Relaxed surfaces of Co2As2Cs (Amm2)

Miller indices refer to the conventional cell with roughly a = 3.8 Å, b = 3.8 Å, c = 16.1 Å. A slab's termination, or an adsorbate's site, needn't be the most stable one. Unless it was free, the lattice is the bulk crystal's, which may come from another functional.

A (001) slab (8 As, 8 Co and 4 Cs atoms), relaxed in r2SCAN with the first 10 atoms held:
20
Lattice="5.3493 0 0 0.0248 5.3492 0 0 0 32.2762" pbc="T T F"
Co 1.344 1.337 12.51
Co 4.018 1.337 12.502
Co 1.356 4.012 12.502
Co 4.031 4.012 12.51
As 0 0 13.8
As 2.687 2.675 13.8
Cs 2.675 0 16.138
Cs 0.012 2.675 16.138
As 4.018 1.337 19.169
As 1.356 4.012 19.169
Cs 0 0 8.959
As 2.675 0 11.213
As 0.012 2.675 11.213
Co 2.675 0 20.45
Co 0.012 2.675 20.45
Co 0 0 20.457
Co 2.687 2.675 20.457
As 1.344 1.337 21.748
As 4.031 4.012 21.748
Cs 4.018 1.337 23.986

A (001) slab (4 As, 4 Co and 2 Cs atoms), relaxed in r2SCAN with the first 4 atoms held:
10
Lattice="3.7737 0 0 0 3.7913 0 0 0 29.2449" pbc="T T F"
Cs 1.887 0 13.107
As 1.887 1.896 16.138
Co 1.887 0 17.419
Co 0 1.896 17.427
As 1.887 0 8.192
Co 0 0 9.474
Co 1.887 1.896 9.466
As 0 1.896 10.761
As 0 0 18.719
Cs 1.887 1.896 20.896
